Relaxed surfaces of Nb5Ge3B (P63/mcm)

Miller indices refer to the conventional cell with roughly a = 7.8 Å, c = 5.4 Å. A slab's termination, or an adsorbate's site, needn't be the most stable one. Unless it was free, the lattice is the bulk crystal's, which may come from another functional.

A (0001) slab with N added as an adsorbate (8 B, 24 Ge, 1 N and 40 Nb atoms), relaxed in r2SCAN with the first 51 atoms held:
73
Lattice="7.7432 0 0 0 13.4116 0 0 0 25.4296" pbc="T T F"
Nb 0.012 4.436 6.27
Nb 0.012 8.976 6.27
B 0.537 0 6.934
Ge 2.439 4.158 7.186
Ge 6.933 6.706 7.171
Ge 2.439 9.254 7.186
Ge 6.072 2.709 7.288
Ge 6.072 10.703 7.288
Ge 2.873 0 7.437
Nb 6.042 0 7.583
Nb 0.882 1.995 7.679
Nb 4.856 5.1 7.749
Nb 1.935 6.706 7.743
Nb 4.856 8.311 7.749
Nb 0.882 11.417 7.679
Nb 3.782 2.275 8.586
Nb 3.782 11.137 8.586
B 0.14 0 8.706
Nb 7.734 4.546 8.833
Nb 7.734 8.866 8.833
B 3.878 6.706 8.912
Ge 4.621 0 9.928
Nb 1.887 0 10.15
Nb 6.814 1.615 10.105
Ge 5.439 3.974 10.133
Ge 5.439 9.438 10.133
Nb 6.814 11.797 10.105
Ge 1.554 2.738 10.178
Nb 2.933 5.057 10.18
Ge 0.772 6.706 10.232
Nb 5.802 6.706 10.205
Nb 2.933 8.355 10.18
Ge 1.554 10.673 10.178
Nb 3.887 2.203 11.35
Nb 3.887 11.209 11.35
B 7.726 0 11.461
B 3.889 6.706 11.469
Nb 7.727 4.503 11.58
Nb 7.727 8.909 11.58
Ge 3.1 0 12.697
Nb 5.813 0 12.724
Nb 0.938 1.649 12.75
Nb 0.938 11.763 12.75
Ge 6.176 2.732 12.796
Ge 2.318 3.968 12.752
Nb 4.801 5.091 12.825
Nb 1.984 6.706 12.78
Nb 4.801 8.321 12.825
Ge 2.318 9.444 12.752
Ge 6.176 10.679 12.796
Ge 6.993 6.706 13.001
B 0.029 0 14.042
Nb 3.865 2.177 14.087
Nb 3.865 11.235 14.087
B 3.745 6.706 14.227
Nb 0.076 4.429 14.36
Nb 0.076 8.983 14.36
Nb 6.809 1.653 15.188
Nb 2.991 4.738 15.246
Nb 2.991 8.674 15.246
Nb 6.809 11.759 15.188
Nb 1.986 0 15.337
Ge 4.854 0 15.302
Nb 5.589 6.706 15.357
Ge 0.957 6.706 15.495
Ge 1.468 2.591 15.721
Ge 5.495 3.959 15.698
Ge 5.495 9.452 15.698
Ge 1.468 10.82 15.721
B 3.346 6.706 15.993
Nb 3.812 1.936 16.705
Nb 3.812 11.475 16.705
N 3.348 0 17.044

A (0001) slab with N added as an adsorbate (8 B, 24 Ge, 1 N and 40 Nb atoms), relaxed in r2SCAN with the first 51 atoms held:
73
Lattice="7.7432 0 0 0 13.4116 0 0 0 25.4296" pbc="T T F"
Nb 0.012 4.436 6.27
Nb 0.012 8.976 6.27
B 0.537 0 6.934
Ge 2.439 4.158 7.186
Ge 6.933 6.706 7.171
Ge 2.439 9.254 7.186
Ge 6.072 2.709 7.288
Ge 6.072 10.703 7.288
Ge 2.873 0 7.437
Nb 6.042 0 7.583
Nb 0.882 1.995 7.679
Nb 4.856 5.1 7.749
Nb 1.935 6.706 7.743
Nb 4.856 8.311 7.749
Nb 0.882 11.417 7.679
Nb 3.782 2.275 8.586
Nb 3.782 11.137 8.586
B 0.14 0 8.706
Nb 7.734 4.546 8.833
Nb 7.734 8.866 8.833
B 3.878 6.706 8.912
Ge 4.621 0 9.928
Nb 1.887 0 10.15
Nb 6.814 1.615 10.105
Ge 5.439 3.974 10.133
Ge 5.439 9.438 10.133
Nb 6.814 11.797 10.105
Ge 1.554 2.738 10.178
Nb 2.933 5.057 10.18
Ge 0.772 6.706 10.232
Nb 5.802 6.706 10.205
Nb 2.933 8.355 10.18
Ge 1.554 10.673 10.178
Nb 3.887 2.203 11.35
Nb 3.887 11.209 11.35
B 7.726 0 11.461
B 3.889 6.706 11.469
Nb 7.727 4.503 11.58
Nb 7.727 8.909 11.58
Ge 3.1 0 12.697
Nb 5.813 0 12.724
Nb 0.938 1.649 12.75
Nb 0.938 11.763 12.75
Ge 6.176 2.732 12.796
Ge 2.318 3.968 12.752
Nb 4.801 5.091 12.825
Nb 1.984 6.706 12.78
Nb 4.801 8.321 12.825
Ge 2.318 9.444 12.752
Ge 6.176 10.679 12.796
Ge 6.993 6.706 13.001
B 7.737 13.388 14.016
Nb 3.85 2.175 14.1
B 3.83 6.717 14.11
Nb 3.86 11.233 14.107
Nb 0.045 4.448 14.335
Nb 7.737 8.978 14.337
Nb 1.937 0.002 15.184
Nb 6.79 1.558 15.179
Nb 6.739 11.8 15.196
Nb 3.016 5.025 15.34
Nb 2.906 8.462 15.262
Nb 5.572 6.641 15.424
Ge 5.516 3.9 15.534
Ge 0.782 6.717 15.489
Ge 5.451 9.387 15.635
Ge 1.489 2.637 15.663
Ge 1.443 10.802 15.655
Ge 4.683 13.408 15.858
Nb 3.842 2.303 16.677
Nb 3.797 11.098 16.674
B 3.533 7.063 16.856
N 4.286 5.977 17.058

A (0001) slab (8 B, 24 Ge and 40 Nb atoms), relaxed in r2SCAN with the first 51 atoms held:
72
Lattice="7.7432 0 0 0 13.4116 0 0 0 25.4296" pbc="T T F"
Nb 0.012 4.436 6.27
Nb 0.012 8.976 6.27
B 0.537 0 6.934
Ge 2.439 4.158 7.186
Ge 6.933 6.706 7.171
Ge 2.439 9.254 7.186
Ge 6.072 2.709 7.288
Ge 6.072 10.703 7.288
Ge 2.873 0 7.437
Nb 6.042 0 7.583
Nb 0.882 1.995 7.679
Nb 4.856 5.1 7.749
Nb 1.935 6.706 7.743
Nb 4.856 8.311 7.749
Nb 0.882 11.417 7.679
Nb 3.782 2.275 8.586
Nb 3.782 11.137 8.586
B 0.14 0 8.706
Nb 7.734 4.546 8.833
Nb 7.734 8.866 8.833
B 3.878 6.706 8.912
Ge 4.621 0 9.928
Nb 1.887 0 10.15
Nb 6.814 1.615 10.105
Ge 5.439 3.974 10.133
Ge 5.439 9.438 10.133
Nb 6.814 11.797 10.105
Ge 1.554 2.738 10.178
Nb 2.933 5.057 10.18
Ge 0.772 6.706 10.232
Nb 5.802 6.706 10.205
Nb 2.933 8.355 10.18
Ge 1.554 10.673 10.178
Nb 3.887 2.203 11.35
Nb 3.887 11.209 11.35
B 7.726 0 11.461
B 3.889 6.706 11.469
Nb 7.727 4.503 11.58
Nb 7.727 8.909 11.58
Ge 3.1 0 12.697
Nb 5.813 0 12.724
Nb 0.938 1.649 12.75
Nb 0.938 11.763 12.75
Ge 6.176 2.732 12.796
Ge 2.318 3.968 12.752
Nb 4.801 5.091 12.825
Nb 1.984 6.706 12.78
Nb 4.801 8.321 12.825
Ge 2.318 9.444 12.752
Ge 6.176 10.679 12.796
Ge 6.993 6.706 13.001
B 7.737 0 14.019
Nb 3.881 2.158 14.096
Nb 3.881 11.253 14.096
B 3.735 6.706 14.225
Nb 0.092 4.43 14.343
Nb 0.092 8.982 14.343
Nb 1.939 0 15.188
Nb 6.761 1.606 15.18
Nb 6.761 11.805 15.18
Nb 2.992 4.712 15.252
Nb 5.572 6.706 15.348
Nb 2.991 8.7 15.252
Ge 1.003 6.706 15.495
Ge 5.544 3.999 15.64
Ge 5.544 9.413 15.64
Ge 1.435 2.549 15.744
Ge 1.435 10.863 15.744
Ge 4.686 0 15.756
B 3.337 6.706 16
Nb 3.86 2.267 16.659
Nb 3.86 11.145 16.659

A (0001) slab (8 B, 24 Ge and 40 Nb atoms), relaxed in HSE06+D4 with the first 51 atoms held:
72
Lattice="7.7432 0 0 0 13.4116 0 0 0 25.4296" pbc="T T F"
Nb 0.012 4.436 6.27
Nb 0.012 8.976 6.27
B 0.537 0 6.934
Ge 2.439 4.158 7.186
Ge 6.933 6.706 7.171
Ge 2.439 9.254 7.186
Ge 6.072 2.709 7.288
Ge 6.072 10.703 7.288
Ge 2.873 0 7.437
Nb 6.042 0 7.583
Nb 0.882 1.995 7.679
Nb 4.856 5.1 7.749
Nb 1.935 6.706 7.743
Nb 4.856 8.311 7.749
Nb 0.882 11.417 7.679
Nb 3.782 2.275 8.586
Nb 3.782 11.137 8.586
B 0.14 0 8.706
Nb 7.734 4.546 8.833
Nb 7.734 8.866 8.833
B 3.878 6.706 8.912
Ge 4.621 0 9.928
Nb 1.887 0 10.15
Nb 6.814 1.615 10.105
Ge 5.439 3.974 10.133
Ge 5.439 9.438 10.133
Nb 6.814 11.797 10.105
Ge 1.554 2.738 10.178
Nb 2.933 5.057 10.18
Ge 0.772 6.706 10.232
Nb 5.802 6.706 10.205
Nb 2.933 8.355 10.18
Ge 1.554 10.673 10.178
Nb 3.887 2.203 11.35
Nb 3.887 11.209 11.35
B 7.726 0 11.461
B 3.889 6.706 11.469
Nb 7.727 4.503 11.58
Nb 7.727 8.909 11.58
Ge 3.1 0 12.697
Nb 5.813 0 12.724
Nb 0.938 1.649 12.75
Nb 0.938 11.763 12.75
Ge 6.176 2.732 12.796
Ge 2.318 3.968 12.752
Nb 4.801 5.091 12.825
Nb 1.984 6.706 12.78
Nb 4.801 8.321 12.825
Ge 2.318 9.444 12.752
Ge 6.176 10.679 12.796
Ge 6.993 6.706 13.001
B 7.74 0 13.97
Nb 3.879 2.164 14.058
Nb 3.879 11.248 14.058
B 3.735 6.706 14.179
Nb 0.093 4.437 14.302
Nb 0.093 8.975 14.302
Nb 6.766 1.587 15.139
Nb 6.766 11.825 15.139
Nb 1.927 0 15.151
Nb 2.995 4.721 15.214
Nb 2.995 8.691 15.214
Nb 5.577 6.706 15.288
Ge 0.979 6.706 15.449
Ge 4.665 0 15.646
Ge 5.538 3.989 15.562
Ge 5.538 9.422 15.562
Ge 1.445 2.549 15.652
Ge 1.445 10.863 15.652
B 3.336 6.706 15.937
Nb 3.861 2.261 16.603
Nb 3.861 11.151 16.603

A (0001) slab with N added as an adsorbate (8 B, 24 Ge, 1 N and 40 Nb atoms), relaxed in HSE06+D4 with the first 51 atoms held:
73
Lattice="7.7432 0 0 0 13.4116 0 0 0 25.4296" pbc="T T F"
Nb 0.012 4.436 6.27
Nb 0.012 8.976 6.27
B 0.537 0 6.934
Ge 2.439 4.158 7.186
Ge 6.933 6.706 7.171
Ge 2.439 9.254 7.186
Ge 6.072 2.709 7.288
Ge 6.072 10.703 7.288
Ge 2.873 0 7.437
Nb 6.042 0 7.583
Nb 0.882 1.995 7.679
Nb 4.856 5.1 7.749
Nb 1.935 6.706 7.743
Nb 4.856 8.311 7.749
Nb 0.882 11.417 7.679
Nb 3.782 2.275 8.586
Nb 3.782 11.137 8.586
B 0.14 0 8.706
Nb 7.734 4.546 8.833
Nb 7.734 8.866 8.833
B 3.878 6.706 8.912
Ge 4.621 0 9.928
Nb 1.887 0 10.15
Nb 6.814 1.615 10.105
Ge 5.439 3.974 10.133
Ge 5.439 9.438 10.133
Nb 6.814 11.797 10.105
Ge 1.554 2.738 10.178
Nb 2.933 5.057 10.18
Ge 0.772 6.706 10.232
Nb 5.802 6.706 10.205
Nb 2.933 8.355 10.18
Ge 1.554 10.673 10.178
Nb 3.887 2.203 11.35
Nb 3.887 11.209 11.35
B 7.726 0 11.461
B 3.889 6.706 11.469
Nb 7.727 4.503 11.58
Nb 7.727 8.909 11.58
Ge 3.1 0 12.697
Nb 5.813 0 12.724
Nb 0.938 1.649 12.75
Nb 0.938 11.763 12.75
Ge 6.176 2.732 12.796
Ge 2.318 3.968 12.752
Nb 4.801 5.091 12.825
Nb 1.984 6.706 12.78
Nb 4.801 8.321 12.825
Ge 2.318 9.444 12.752
Ge 6.176 10.679 12.796
Ge 6.993 6.706 13.001
B 0.033 0 13.997
Nb 3.863 2.172 14.055
Nb 3.863 11.239 14.055
B 3.747 6.706 14.183
Nb 0.077 4.43 14.319
Nb 0.077 8.982 14.319
Nb 6.814 1.628 15.147
Nb 6.814 11.783 15.147
Nb 2.994 4.748 15.198
Nb 2.994 8.663 15.198
Nb 1.986 0 15.305
Ge 4.842 0 15.257
Nb 5.584 6.706 15.304
Ge 0.942 6.706 15.451
Ge 1.472 2.59 15.636
Ge 5.49 3.949 15.615
Ge 5.49 9.462 15.614
Ge 1.472 10.822 15.636
B 3.331 6.706 15.933
Nb 3.801 1.932 16.649
Nb 3.801 11.48 16.649
N 3.359 0 16.969
